Relaxed point defects in RbTbMo2O8 (C2/c)

Each is one defect in a periodic cell, named by the atoms that it adds and removes. Nearby atoms may have rearranged, and its site needn't be the most stable one. Unless it was free, the lattice is the bulk crystal's, which may come from another functional.

O in place of one Tb atom (Mo16O65Rb8Tb7, charge +2, atomic moments summing to 0.9 μB), loosely relaxed in r2SCAN:
96
Lattice="-10.646 0 0.0205 -0.5362 0 -11.6889 5.0549 -10.3612 -5.8547" pbc="T T T"
Mo 0.282 -10.194 -16.158
Rb 3.299 -8.307 -16.084
Mo -4.269 -10.341 -16.015
O 0.42 -8.692 -15.276
O -6.34 -5.861 -14.974
O -2.929 -9.259 -14.814
O 1.734 -6.079 -14.494
O -5.686 -9.552 -14.21
O -1.41 -6.872 -13.875
O 2.366 -9.559 -13.472
O -2.849 -4.524 -13.486
Mo -7.564 -5.322 -13.238
Tb -4.358 -2.908 -13.172
Mo 3.913 -10.333 -13.072
Rb -4.535 -7.24 -13.098
Mo -1.273 -5.219 -13.122
Tb 0.714 -8.046 -13.045
O -0.885 -9.632 -12.925
O -6.058 -4.455 -12.893
O -2.315 -1.683 -12.477
O -8.666 -4.335 -12.359
O -7.516 -6.832 -12.347
O -3.524 -9.613 -12.089
O -5.831 -1.476 -12.091
O -0.04 -6.286 -11.875
O -0.885 -4.084 -11.578
O -6.284 -9.213 -11.534
O -2.858 -5.997 -11.253
O -8.24 -0.703 -11.334
O 1.344 -8.669 -10.931
O -3.974 -3.522 -10.932
O -0.215 -0.748 -10.586
O -5.496 -5.888 -10.472
Rb -1.827 -8.427 -10.254
Mo 0.314 -5.196 -10.281
Mo -5.029 -10.354 -10.242
Tb -7.102 -7.609 -10.178
Rb -7.19 -3.18 -10.2
Tb -1.75 -2.418 -10.202
Mo -3.91 -5.181 -10.148
O 1.911 -5.877 -9.977
O -3.343 -0.779 -9.92
O -4.976 -8.663 -9.455
O 0.396 -3.538 -9.522
O -5.956 -0.737 -9.437
O -0.729 -6.019 -9.175
O 2.629 -9.218 -8.851
O -2.669 -4.066 -8.886
O -8.893 -1.085 -8.658
O -3.543 -6.259 -8.558
O -0.177 -9.575 -8.309
O -5.532 -4.35 -8.203
O -6.698 -6.797 -8.004
O -1.225 -1.631 -8.002
O -2.77 -9.513 -7.613
O -8.135 -4.396 -7.546
Rb 0.975 -7.227 -7.364
Mo -7.542 -0.021 -7.392
Tb -4.411 -7.917 -7.295
Mo -2.264 -5.164 -7.329
Tb 0.92 -2.739 -7.315
Mo -6.62 -5.218 -7.189
Rb -4.451 -1.962 -7.242
Mo -1.245 -10.198 -7.129
O 4.569 -9.513 -6.95
O -0.699 -4.436 -6.997
O -7.441 -1.678 -6.819
O -2.156 -6.83 -6.578
O 1.903 -9.743 -6.217
O -3.304 -4.385 -6.145
O -5.256 -6.119 -5.987
O 0.128 -1.103 -5.961
O -0.62 -9.229 -5.661
O 2.698 -5.938 -5.504
O -2.614 -0.803 -5.493
O -6.106 -3.898 -5.424
O -3.858 -8.663 -5.088
O 1.203 -3.703 -5.111
O 0.093 -6.22 -4.776
O -5.192 -0.625 -4.665
O -6.804 -2.981 -4.552
Tb -1.661 -7.611 -4.375
Mo 1.505 -5.268 -4.397
Mo -4.62 -5.153 -4.399
Rb -1.51 -3.105 -4.394
Mo -3.643 -0.012 -4.324
O -3.176 -6.058 -3.982
O -8.564 -0.645 -3.971
O -7.429 -3.579 -3.571
O -4.296 -3.607 -3.64
O -0.523 -0.75 -3.23
O -3.227 -1.118 -2.747
O 0.279 -4.44 -2.635
O -6.066 -1.716 -1.657
Mo -1.945 -0.03 -1.553
Rb -9.355 -2.003 -1.52

O in place of one Tb atom (Mo16O65Rb8Tb7, charge -2, atomic moments summing to 0.9 μB), loosely relaxed in r2SCAN:
96
Lattice="-10.646 0 0.0205 -0.5362 0 -11.6889 5.0549 -10.3612 -5.8547" pbc="T T T"
Rb 3.282 -8.297 -16.094
O 0.267 -8.714 -15.326
O -2.953 -9.249 -14.805
O 1.582 -6.186 -14.417
O -5.706 -9.564 -14.237
O -1.559 -6.809 -13.87
O 2.35 -9.564 -13.481
O -2.96 -4.401 -13.445
Mo -2.475 -10.355 -13.234
Rb -4.589 -7.187 -13.185
Mo -7.706 -5.247 -13.211
Tb -4.587 -2.732 -13.168
Mo 3.898 -10.349 -13.094
Tb 0.706 -8.005 -13.147
Mo -1.411 -5.17 -13.097
O -6.209 -4.36 -12.878
O -0.915 -9.554 -12.841
O -7.549 -6.824 -12.412
O -2.358 -1.643 -12.438
O -3.551 -9.553 -12.118
O -8.793 -4.398 -12.146
O -0.105 -6.286 -11.894
O -5.334 -1.069 -11.786
O -6.294 -9.216 -11.57
O -0.932 -4.062 -11.551
O -2.864 -5.987 -11.308
O -8.188 -0.798 -11.274
O 1.35 -8.649 -10.951
O -4.038 -3.546 -10.953
O -5.485 -5.936 -10.566
O -0.184 -0.793 -10.583
Mo -5.01 -10.358 -10.303
Mo 0.346 -5.192 -10.333
Mo 1.404 -10.332 -10.165
Rb -1.81 -8.436 -10.216
Tb -7.084 -7.593 -10.178
Mo -3.926 -5.191 -10.174
Rb -7.11 -3.164 -10.225
Tb -1.804 -2.376 -10.232
Mo -9.282 -0.019 -10.162
Mo -4.948 0 -10.245
O 1.917 -5.926 -9.975
O -3.403 -0.786 -9.858
O -4.955 -8.669 -9.518
O 0.463 -3.555 -9.542
O -0.699 -6.007 -9.207
O -6.042 -0.776 -9.127
O -2.628 -4.082 -8.963
O 2.698 -9.202 -8.885
O -3.473 -6.301 -8.631
O -8.87 -1.1 -8.625
O -5.381 -4.386 -8.396
O -0.05 -9.541 -8.32
O -6.576 -6.81 -8.016
O -1.257 -1.64 -8.026
O -2.686 -9.575 -7.588
O -7.999 -4.396 -7.587
Mo 3.15 -10.343 -7.384
Mo -2.183 -5.192 -7.408
Tb -4.342 -7.989 -7.335
Rb 1.026 -7.183 -7.334
Tb 1.02 -2.782 -7.31
Mo -1.119 -10.331 -7.185
Mo -6.423 -5.158 -7.219
O -0.627 -4.43 -7.06
Rb -4.485 -2.014 -7.118
O -5.928 -9.612 -6.979
O -7.452 -1.625 -6.729
O -2.061 -6.84 -6.645
O -3.223 -4.413 -6.254
O 2.129 -9.543 -6.217
O -5.185 -6.355 -6.024
O 0.139 -1.107 -6.029
O -5.889 -4.12 -5.719
O -0.655 -9.234 -5.615
O 2.671 -5.93 -5.452
O -2.61 -0.781 -5.477
O -3.809 -8.741 -5.122
O 1.208 -3.647 -5.14
O 0.04 -6.093 -4.719
O -5.186 -0.608 -4.678
Mo -4.742 -5.132 -4.459
Tb -1.622 -7.598 -4.408
Mo 1.52 -5.197 -4.371
Rb -1.554 -3.138 -4.411
O -3.261 -6.088 -4.122
O -8.532 -0.613 -4.045
O -7.07 -3.044 -3.814
O -4.29 -3.615 -3.674
O -5.872 -5.842 -3.291
O -0.472 -0.801 -3.309
O -7.803 -3.958 -3.158
O -3.195 -1.082 -2.752
O 0.167 -4.393 -2.581
O -6.244 -1.62 -1.935
Rb -9.282 -1.973 -1.562

O in place of one Tb atom (Mo16O65Rb8Tb7, charge -4, atomic moments summing to 0.9 μB), loosely relaxed in r2SCAN:
96
Lattice="-10.646 0 0.0205 -0.5362 0 -11.6889 5.0549 -10.3612 -5.8547" pbc="T T T"
Mo 0.069 -10.356 -16.129
Rb 3.217 -8.324 -16.116
Mo -4.218 -10.3 -16.033
O 0.202 -8.722 -15.334
O -5.824 -6.459 -15.042
O -2.926 -9.185 -14.832
O 1.503 -6.324 -14.435
O -5.711 -9.522 -14.233
O -1.568 -6.808 -13.818
O 2.327 -9.557 -13.494
Mo -2.464 -10.327 -13.267
Mo -7.904 -5.112 -13.274
O -3.135 -4.47 -13.347
Tb -4.711 -2.808 -13.211
Mo 3.884 -10.314 -13.111
Tb 0.726 -7.928 -13.13
Rb -4.556 -7.215 -12.97
Mo -1.536 -5.159 -13.008
O -0.907 -9.546 -12.862
O -6.31 -4.4 -12.868
O 2.89 -6.739 -12.434
O -2.351 -1.629 -12.446
O -3.533 -9.563 -12.112
O -8.9 -4.313 -12.022
O -0.146 -6.26 -11.838
O -5.398 -1.075 -11.811
O -6.326 -9.194 -11.573
O -1.004 -4.038 -11.48
O -8.188 -0.742 -11.288
O -2.873 -5.948 -11.22
O -4.121 -3.527 -10.951
O 1.331 -8.645 -10.93
O -5.495 -5.95 -10.554
O -0.182 -0.736 -10.567
Mo -5.023 -10.358 -10.31
Mo 0.359 -5.136 -10.334
Mo 1.388 -10.333 -10.168
Rb -1.805 -8.4 -10.221
Tb -7.137 -7.537 -10.22
Rb -7.12 -3.156 -10.249
Tb -1.798 -2.34 -10.225
Mo -3.974 -5.137 -10.119
O 1.899 -5.912 -9.919
O -3.427 -0.763 -9.893
O -4.958 -8.666 -9.551
O 0.477 -3.494 -9.54
O -0.698 -5.935 -9.186
O -6.064 -0.781 -9.15
O -2.621 -4.034 -8.992
O 2.682 -9.197 -8.9
O -3.443 -6.285 -8.601
O -8.867 -1.035 -8.634
O -5.336 -4.38 -8.453
O -0.072 -9.524 -8.331
O -6.517 -6.794 -8.05
O -1.281 -1.599 -8.041
O -7.937 -4.327 -7.679
O -2.704 -9.54 -7.614
Mo 3.115 -10.346 -7.396
Tb -4.384 -7.957 -7.367
Mo -2.109 -5.161 -7.442
Rb 1.028 -7.143 -7.336
Tb -9.563 -2.759 -7.302
Mo -1.149 -10.325 -7.208
Mo -6.392 -5.12 -7.219
O -0.572 -4.344 -7.077
Rb -4.487 -1.993 -7.143
O -5.969 -9.593 -6.996
O -7.422 -1.605 -6.775
O -1.913 -6.775 -6.639
O -3.171 -4.35 -6.353
O 2.076 -9.55 -6.24
O -5.12 -6.346 -6.055
O 0.135 -1.079 -6.045
O -5.786 -4.11 -5.805
O -0.658 -9.215 -5.642
O -7.845 -5.934 -5.635
O -2.618 -0.779 -5.475
O -3.837 -8.698 -5.155
O 1.398 -3.614 -5.227
O 0.299 -6.018 -4.655
O -5.207 -0.587 -4.702
Tb -1.417 -7.466 -4.377
Mo -4.661 -5.253 -4.438
Mo 1.854 -5.113 -4.386
Rb -1.529 -3.185 -4.449
O -2.975 -5.878 -4.278
O -8.554 -0.622 -4.032
O -6.812 -4.856 -3.579
O -4.347 -3.681 -3.63
O -0.514 -0.787 -3.332
O -8.368 -3.872 -2.815
O -3.238 -1.085 -2.751
O -0.081 -4.274 -2.447
O -6.287 -1.598 -2.007
Rb -9.395 -1.874 -1.467

O in place of one Mo atom (Mo15O65Rb8Tb8, charge +2, atomic moments summing to 1.7 μB), loosely relaxed in r2SCAN:
96
Lattice="-10.646 0 0.0205 -0.5362 0 -11.6889 5.0549 -10.3612 -5.8547" pbc="T T T"
Rb 3.274 -8.309 -16.087
O 0.18 -8.704 -15.374
O -2.926 -9.242 -14.791
O 1.652 -6.281 -14.519
O -5.703 -9.561 -14.232
O -1.548 -6.798 -13.911
O 2.335 -9.588 -13.485
O -2.91 -4.378 -13.399
Mo -2.491 -10.32 -13.206
Tb 0.714 -7.985 -13.186
Rb -4.642 -7.177 -13.153
Mo -7.801 -5.132 -13.225
Mo 3.891 -10.343 -13.118
Mo -1.365 -5.176 -13.096
Tb -4.521 -2.819 -13.056
O -6.194 -4.477 -12.899
O -0.93 -9.56 -12.837
O -7.68 -6.819 -12.498
O -2.34 -1.635 -12.42
O -3.553 -9.521 -12.082
O -8.82 -4.361 -12.061
O -0.098 -6.299 -11.887
O -5.391 -1.133 -11.811
O -6.296 -9.224 -11.56
O -0.941 -4.092 -11.526
O -2.928 -6.018 -11.272
O -8.186 -0.813 -11.272
O 1.283 -8.732 -10.956
O -4.102 -3.589 -10.899
O -0.159 -0.785 -10.543
Tb -7.208 -7.596 -10.368
O -5.552 -6 -10.433
Mo -5.036 -10.346 -10.313
Rb -1.746 -8.383 -10.264
Mo 0.329 -5.206 -10.299
Mo -4.962 -0.008 -10.26
Rb -7.105 -3.176 -10.218
Tb -1.797 -2.409 -10.224
Mo -3.965 -5.243 -10.126
Mo -9.251 -0.028 -10.146
O 1.901 -5.953 -9.896
O -3.413 -0.769 -9.899
O -4.922 -8.713 -9.509
O 0.402 -3.563 -9.518
O -0.725 -6.013 -9.185
O -6.025 -0.789 -9.134
O 2.702 -9.218 -8.938
O -2.667 -4.133 -8.948
O -3.534 -6.356 -8.565
O -8.827 -1.102 -8.587
O -0.017 -9.586 -8.359
O -5.496 -4.433 -8.276
O -1.273 -1.648 -8.025
O -2.61 -9.776 -7.676
O -8.123 -4.246 -7.662
O -6.47 -6.907 -7.567
Mo 3.162 -10.352 -7.387
Tb -4.066 -8.211 -7.367
Mo -2.236 -5.224 -7.374
Rb 0.966 -7.183 -7.288
Tb 0.842 -2.74 -7.332
Rb -4.289 -1.997 -7.294
O -5.915 -9.607 -7.007
Mo -6.61 -4.778 -6.999
O -0.682 -4.445 -6.993
O -2.101 -6.902 -6.574
O -5.625 -6.604 -6.538
O -7.464 -1.577 -6.548
O 2.119 -9.549 -6.251
O -3.311 -4.463 -6.296
O 0.108 -1.081 -6.021
O -0.663 -9.271 -5.686
O -6.087 -3.707 -5.748
O -7.869 -5.82 -5.511
O -2.594 -0.785 -5.441
O -3.76 -8.718 -5.114
O 1.463 -3.497 -5.055
O 0.151 -5.982 -4.71
O -5.195 -0.807 -4.66
Tb -1.537 -7.615 -4.41
Rb -1.572 -3.194 -4.41
Mo 1.647 -5.138 -4.323
Tb -6.946 -2.242 -4.292
Mo -3.646 -0.016 -4.295
O -4.408 -5.112 -3.979
O -8.525 -0.714 -4.044
O -3.165 -5.729 -3.797
O -5.485 -5.865 -3.628
O -4.456 -3.743 -3.63
O -0.478 -0.794 -3.343
O -7.68 -4.034 -3.083
O -3.191 -1.126 -2.747
O 0.229 -4.401 -2.564
O -6.15 -1.713 -2.156
Rb -9.417 -2.006 -1.428
Mo -6.071 -0.06 -1.363

O in place of one Mo atom (Mo15O65Rb8Tb8, charge -2), loosely relaxed in r2SCAN:
96
Lattice="-10.646 0 0.0205 -0.5362 0 -11.6889 5.0549 -10.3612 -5.8547" pbc="T T T"
Mo 0.068 -10.341 -16.124
Rb 3.331 -8.286 -16.089
O 0.228 -8.718 -15.327
O -6.107 -6.002 -14.945
O -2.934 -9.242 -14.766
O 1.59 -6.316 -14.426
O -5.66 -9.594 -14.214
O -1.654 -6.772 -13.898
O 2.378 -9.59 -13.454
O -2.949 -4.326 -13.417
Mo -7.778 -5.163 -13.199
Tb 0.767 -7.997 -13.142
Mo -1.432 -5.168 -13.068
Tb -4.634 -2.784 -13.137
Rb -4.585 -7.254 -13.017
O -0.906 -9.561 -12.838
O -6.237 -4.403 -12.783
O -7.625 -6.824 -12.459
O -2.347 -1.624 -12.426
O -3.513 -9.609 -12.069
O -8.853 -4.392 -12.064
O -0.143 -6.311 -11.901
O -5.443 -1.053 -11.827
O -6.276 -9.303 -11.517
O -0.922 -4.049 -11.526
O -2.844 -5.929 -11.297
O -8.202 -0.776 -11.266
O 1.274 -8.723 -10.937
O -4.058 -3.523 -10.906
O -5.447 -5.98 -10.585
O -0.17 -0.788 -10.538
Mo 0.343 -5.198 -10.331
Rb -1.817 -8.368 -10.221
Tb -7.085 -7.563 -10.187
Rb -7.114 -3.192 -10.181
Tb -1.812 -2.384 -10.229
Mo -3.931 -5.175 -10.139
Mo -9.271 -0.006 -10.122
O 1.884 -5.992 -10.004
O -3.441 -0.774 -9.909
O -4.827 -8.788 -9.568
O 0.497 -3.572 -9.524
O -0.691 -6.009 -9.189
O -6.052 -0.772 -9.134
O -2.572 -4.081 -8.976
O 2.675 -9.259 -8.937
O -3.418 -6.318 -8.64
O -8.798 -1.129 -8.592
O -5.302 -4.416 -8.44
O -0.093 -9.528 -8.332
O -6.563 -6.857 -8.176
O -1.307 -1.648 -8.029
O -2.709 -9.524 -7.575
O -8.014 -4.538 -7.64
Mo 3.118 -10.346 -7.375
Tb -4.449 -7.911 -7.37
Mo -2.155 -5.173 -7.398
Mo -7.503 -0.004 -7.37
Rb 1.056 -7.149 -7.326
Tb 1.13 -2.92 -7.303
Rb -4.35 -2.028 -7.296
Mo -1.169 -10.298 -7.193
Mo -6.321 -5.149 -7.177
Mo -1.125 -0.027 -7.238
O -5.954 -9.623 -7.004
O -0.572 -4.445 -7.012
O -7.386 -1.633 -6.611
O -2.111 -6.805 -6.542
O -3.177 -4.331 -6.336
O 2.094 -9.533 -6.22
O -5.3 -6.333 -6.158
O 0.163 -1.169 -6.05
O -6.124 -3.892 -5.882
O -0.711 -9.193 -5.611
O 2.673 -5.991 -5.396
O -2.631 -0.811 -5.436
O -3.815 -8.714 -5.052
O 1.502 -3.577 -5.064
O 0.051 -5.995 -4.663
O -5.237 -0.729 -4.654
Mo -10.02 -0.083 -4.461
Tb -1.672 -7.532 -4.41
Rb -1.653 -3.217 -4.36
Mo 1.609 -5.213 -4.287
Tb -6.713 -2.486 -4.328
Mo -3.664 -0.003 -4.292
O -8.477 -0.85 -4.071
O -4.665 -5.333 -4.006
O -3.417 -5.819 -3.779
O -4.715 -3.326 -3.493
O -0.456 -0.845 -3.342
O -7.691 -4.099 -3.058
O -3.224 -1.092 -2.729
O 0.178 -4.401 -2.529
O -6.388 -1.577 -2.078
Rb -9.375 -2 -1.452

O in place of one Mo atom (Mo15O65Rb8Tb8, charge -4), loosely relaxed in r2SCAN:
96
Lattice="-10.646 0 0.0205 -0.5362 0 -11.6889 5.0549 -10.3612 -5.8547" pbc="T T T"
Mo 0.07 -10.348 -16.136
Rb 3.385 -8.238 -16.116
O 0.321 -8.767 -15.321
O -2.96 -9.257 -14.784
O -6.312 -6.186 -14.608
O 1.529 -6.327 -14.453
O -5.665 -9.62 -14.235
O -1.581 -6.803 -13.871
O 2.373 -9.603 -13.462
O -2.945 -4.343 -13.457
Mo -7.685 -5.234 -13.283
Tb 0.785 -7.967 -13.149
Mo -1.429 -5.171 -13.088
Rb -4.559 -7.307 -12.959
O -0.902 -9.553 -12.875
O -6.265 -4.313 -12.751
O 2.935 -6.87 -12.451
O -2.317 -1.591 -12.443
O -3.499 -9.636 -12.081
O -8.835 -4.476 -12.119
O -0.139 -6.308 -11.896
O -5.424 -1.037 -11.869
O -0.912 -4.036 -11.566
O -6.281 -9.316 -11.536
O -2.834 -5.92 -11.32
O -8.202 -0.804 -11.277
O 1.329 -8.669 -10.923
O -4.038 -3.519 -10.925
O -5.443 -5.967 -10.617
O -0.177 -0.819 -10.555
Mo 0.405 -5.174 -10.383
Tb -1.818 -2.391 -10.265
Rb -1.807 -8.348 -10.232
Tb -7.092 -7.561 -10.221
Mo -3.929 -5.16 -10.167
Rb -7.108 -3.217 -10.242
Mo 1.372 -10.322 -10.137
Mo -9.28 -0.032 -10.143
O 1.932 -5.962 -9.996
O -3.455 -0.827 -9.93
O -4.815 -8.783 -9.602
O 0.528 -3.548 -9.563
O -0.649 -5.979 -9.241
O -6.063 -0.781 -9.148
O -2.548 -4.085 -9.011
O 2.685 -9.198 -8.915
O -3.402 -6.313 -8.675
O -8.795 -1.15 -8.602
O -5.274 -4.4 -8.465
O -0.093 -9.493 -8.303
O -6.533 -6.841 -8.22
O -1.34 -1.658 -8.041
O -8.001 -4.551 -7.677
O -2.72 -9.45 -7.566
Mo 3.121 -10.304 -7.363
Tb -4.469 -7.879 -7.401
Mo -2.118 -5.177 -7.443
Mo -7.49 -0.013 -7.399
Rb 1.071 -7.113 -7.345
Tb 1.17 -2.941 -7.313
Rb -4.345 -2.016 -7.291
Mo -1.135 -0.038 -7.256
Mo -1.192 -10.252 -7.166
Mo -6.287 -5.146 -7.189
O -0.531 -4.454 -7.059
O -5.938 -9.59 -7.019
O -2.078 -6.799 -6.597
O -7.363 -1.638 -6.641
O -3.137 -4.319 -6.389
O 2.102 -9.5 -6.196
O -5.28 -6.308 -6.166
O 0.161 -1.178 -6.066
O -6.134 -3.86 -5.945
O -0.738 -9.19 -5.565
O 2.656 -5.991 -5.406
O -2.667 -0.799 -5.428
O -3.839 -8.785 -5.121
O 1.424 -3.594 -5.089
O 0.019 -6.012 -4.668
O -5.294 -0.526 -4.69
Mo -10.012 -0.091 -4.483
Tb -1.828 -7.449 -4.383
Rb -1.725 -3.227 -4.358
Mo 1.58 -5.218 -4.297
Tb -6.608 -2.472 -4.283
O -8.471 -0.84 -4.081
O -3.503 -6.287 -3.745
O -4.729 -2.942 -3.558
O -4.584 -5.413 -3.371
O -0.443 -0.844 -3.356
O -7.702 -4.109 -3.096
O -3.176 -1.003 -2.724
O 0.163 -4.394 -2.558
O -6.497 -1.508 -2.035
Tb -4.135 -2.783 -1.592
Rb -9.345 -2.047 -1.481

O in place of one Mo atom (Mo15O65Rb8Tb8, charge -6), loosely relaxed in r2SCAN:
96
Lattice="-10.646 0 0.0205 -0.5362 0 -11.6889 5.0549 -10.3612 -5.8547" pbc="T T T"
Rb 3.287 -8.269 -16.123
Mo -4.277 -10.33 -16.007
O 0.26 -8.809 -15.388
O -2.961 -9.223 -14.807
O -6.61 -6.186 -14.523
O 1.421 -6.352 -14.445
O -5.706 -9.567 -14.242
O -1.37 -6.967 -13.807
O 2.332 -9.592 -13.477
Mo -7.591 -5.391 -13.367
Tb -4.635 -3.004 -13.356
Mo -2.49 -10.33 -13.264
Rb -4.496 -7.142 -13.256
O -2.859 -4.375 -13.323
Tb 0.695 -7.953 -13.11
Mo -1.353 -5.24 -13.055
O -0.909 -9.625 -12.887
O -6.343 -4.342 -12.64
O -2.313 -1.637 -12.454
O 2.806 -6.878 -12.307
O -3.525 -9.523 -12.111
O 1.674 -4.511 -11.913
O -5.487 -1.119 -11.927
O -0.165 -6.347 -11.801
O -0.95 -4.042 -11.554
O -6.327 -9.306 -11.539
O -2.857 -6.003 -11.322
O -8.256 -0.731 -11.293
O 1.247 -8.741 -10.905
O -4.083 -3.59 -10.948
O -5.445 -6.039 -10.599
O -0.217 -0.793 -10.547
Mo 0.581 -5.073 -10.442
Tb -1.827 -2.44 -10.278
Mo -5.025 -0.051 -10.348
Rb -1.769 -8.294 -10.204
Tb -7.113 -7.564 -10.181
Mo -3.922 -5.217 -10.166
Rb -7.101 -3.201 -10.246
O -3.487 -0.876 -9.974
O 1.934 -6.044 -9.82
O -4.927 -8.78 -9.568
O 0.571 -3.471 -9.532
O -0.636 -5.842 -9.241
O -6.096 -0.818 -9.188
O -2.584 -4.1 -9.063
O 2.655 -9.267 -8.935
O -3.398 -6.368 -8.664
O -8.839 -1.086 -8.61
O -5.292 -4.432 -8.459
O -0.101 -9.59 -8.362
O -6.548 -6.87 -8.134
O -1.379 -1.622 -8.056
O -2.719 -9.33 -7.569
O -7.986 -4.536 -7.634
Mo -1.96 -5.231 -7.533
Tb -4.531 -7.864 -7.379
Rb 1.102 -7.108 -7.344
Tb -9.449 -2.907 -7.304
Rb -4.346 -2.047 -7.321
Mo -1.174 -0.012 -7.269
Mo -1.251 -10.27 -7.21
Mo -6.271 -5.125 -7.137
O -5.98 -9.625 -7.033
O -0.458 -4.378 -7.035
O -1.843 -6.799 -6.638
O -7.458 -1.604 -6.64
O -3.061 -4.384 -6.535
O 2.06 -9.567 -6.228
O -5.237 -6.264 -6.119
O 0.15 -1.144 -6.087
O -6.112 -3.789 -5.952
O -0.721 -9.24 -5.62
O 2.769 -5.919 -5.353
O -2.686 -0.835 -5.447
O -3.938 -8.716 -5.088
O 1.53 -3.522 -5.051
O 0.133 -5.971 -4.749
O -5.324 -0.622 -4.739
Mo -10.085 -0.069 -4.482
Tb -1.535 -7.441 -4.354
Rb -1.713 -3.34 -4.417
Mo 1.643 -5.174 -4.257
Tb -6.827 -2.451 -4.3
Mo -3.735 -0.032 -4.293
O -8.51 -0.74 -4.099
O -2.789 -5.939 -3.769
O -3.779 -4.962 -3.489
O -5.054 -2.912 -3.439
O -0.474 -0.89 -3.364
O -7.805 -4.085 -2.958
O -3.187 -1.11 -2.753
O 0.165 -4.42 -2.564
O -6.762 -1.457 -2.05
Mo -1.965 -0.01 -1.536
Rb -9.415 -2.114 -1.409

O in place of one Mo atom (Mo15O65Rb8Tb8, charge +3, atomic moments summing to 0.8 μB), loosely relaxed in r2SCAN:
96
Lattice="-10.646 0 0.0205 -0.5362 0 -11.6889 5.0549 -10.3612 -5.8547" pbc="T T T"
Rb 3.267 -8.326 -16.082
O 0.173 -8.708 -15.37
O -2.924 -9.239 -14.789
O 1.645 -6.279 -14.507
O -5.703 -9.565 -14.237
O -1.533 -6.826 -13.891
O 2.332 -9.593 -13.489
O -2.994 -4.458 -13.422
Mo -2.499 -10.317 -13.206
Tb 0.722 -8.011 -13.177
Rb -4.656 -7.187 -13.157
Mo -7.83 -5.138 -13.211
Mo 3.889 -10.344 -13.122
Mo -1.372 -5.21 -13.084
O -6.187 -4.51 -12.985
Tb -4.521 -2.795 -13.028
O -0.931 -9.574 -12.828
O -7.693 -6.814 -12.483
O -2.352 -1.657 -12.426
O -3.556 -9.509 -12.089
O -8.821 -4.339 -12.042
O -0.094 -6.291 -11.897
O -5.406 -1.146 -11.802
O -6.298 -9.216 -11.566
O -0.996 -4.108 -11.544
O -2.932 -6.051 -11.273
O -8.188 -0.805 -11.276
O 1.27 -8.736 -10.946
O -4.088 -3.601 -10.905
O -0.16 -0.789 -10.549
Tb -7.205 -7.605 -10.359
O -5.556 -5.994 -10.439
Mo -5.047 -10.327 -10.311
Rb -1.75 -8.397 -10.25
Mo 0.332 -5.21 -10.291
Mo -4.959 -0.016 -10.258
Rb -7.1 -3.167 -10.211
Tb -1.806 -2.402 -10.22
Mo -9.254 -0.025 -10.15
Mo -3.962 -5.265 -10.128
O 1.895 -5.955 -9.887
O -3.409 -0.773 -9.893
O -4.956 -8.693 -9.508
O 0.395 -3.562 -9.538
O -0.725 -6.016 -9.189
O -6.023 -0.789 -9.134
O 2.692 -9.224 -8.929
O -2.672 -4.138 -8.947
O -3.53 -6.357 -8.564
O -8.824 -1.101 -8.597
O -0.022 -9.611 -8.36
O -5.498 -4.433 -8.27
O -1.268 -1.647 -8.031
O -2.621 -9.77 -7.679
O -8.127 -4.248 -7.657
O -6.39 -6.905 -7.506
Tb -4.09 -8.217 -7.361
Mo -2.239 -5.216 -7.365
Rb 0.963 -7.197 -7.293
Tb 0.851 -2.729 -7.336
Rb -4.289 -1.99 -7.296
O -5.925 -9.621 -6.995
Mo -6.608 -4.778 -6.994
O -0.691 -4.432 -7
O -2.1 -6.889 -6.555
O -5.575 -6.57 -6.479
O -7.497 -1.578 -6.547
O -3.312 -4.456 -6.281
O 2.112 -9.572 -6.246
O 0.103 -1.075 -6.02
O -0.649 -9.286 -5.698
O -6.093 -3.7 -5.742
O -7.858 -5.83 -5.508
O -2.599 -0.776 -5.441
O -3.757 -8.707 -5.104
O 1.461 -3.5 -5.055
O 0.152 -5.983 -4.704
O -5.196 -0.831 -4.661
Tb -1.48 -7.664 -4.427
Rb -1.511 -3.148 -4.435
Mo 1.654 -5.142 -4.335
Tb -6.988 -2.224 -4.302
Mo -3.657 -0.023 -4.292
O -8.532 -0.682 -4.043
O -4.322 -5.041 -3.906
O -5.389 -5.798 -3.756
O -3.103 -5.586 -3.795
O -4.408 -3.705 -3.692
O -0.485 -0.781 -3.343
O -7.691 -4.05 -3.087
O -3.195 -1.144 -2.75
O 0.197 -4.417 -2.549
O -6.155 -1.732 -2.158
Mo -1.9 -0.002 -1.536
Rb -9.429 -1.998 -1.434
Mo -6.092 -0.075 -1.372
